BaBi2Se6 (P-31m)

This crystal was derived from BaBi2O6 (P-31m; itself a constructed crystal) by replacing O by Se.

How was it computed?
We optimised the atoms and lattice with plane-wave r2SCAN in our DFT code, keeping the symmetry. We then ran the hybrid HSE06 (our DFT code) on the result. For comparison we relaxed it with PBEsol (our DFT code) and the machine-learned potential MACE-MPA-0.

Computing times, on virtual CPUs of a shared AMD EPYC server
Method | k-points | One run
r2SCAN (our DFT code) | 5×5×4 | 50 s on 1 CPU
r2SCAN (VASP) | 5×5×4 | not given
PBEsol (our DFT code) | 5×5×4 | 30 s on 1 CPU
SCAN (VASP) | 5×5×4 | not given
TASK (VASP) | 5×5×4 | not given
HISS (our DFT code) | 3×3×3 | 94 s on 2 CPUs
HSE06 (our DFT code) | 5×5×4 | 2.3 min on 6 CPUs
MACE-MPA-0 | n/a | under 1 s on 1 CPU
One run is the wall time to compute the 9-atom cell from scratch, at fixed geometry with those k-points, plus any analysis of its bands, orbitals and charges, which differs between methods.

The cell's proportions changed by 29% as it relaxed. A machine-learned potential finds that this structure, once disturbed, distorts and gains at least 110 meV per atom. HSE06 tends to make a metal's bands too wide and its moments too large, so a GGA is often nearer to measurement. The density of states is a broadened average over interpolated bands, and can be 20% or more from the value at the Fermi level itself.

What does the calculation predict?
Property | r2SCAN | HSE06 | PBEsol | MACE-MPA-0
Formation energy (eV/atom) | −0.519 | n/a | −0.449 | −0.500
Volume per atom (Å³) | 33.17 | n/a | 32.08 | 34.17
Density of states at E_F (states/eV per atom) | 0.34 | 0.25 | 0.34 | n/a

It has no band gap in r2SCAN, and the states at the Fermi level are mainly Se p. It has none in HSE06 either. With 7×7×6 k-points in place of 5×5×4, r2SCAN gives a density of states at E_F of 0.38 states/eV per atom.

What is known of its stability?
At 0 K, PBEsol finds it unstable, with imaginary vibration at the zone centre (down to 101i cm⁻¹).

Where are the atoms?
{"space_group": "P-31m (No. 162)", "abc_angstrom": [7.597, 7.597, 5.972], "angles": [90, 90, 120], "sites": [["Se", "6k", 0, 0.4174, 0.186], ["Ba", "1a", 0, 0, 0], ["Bi", "2d", 0.3333, 0.6667, 0.5]]}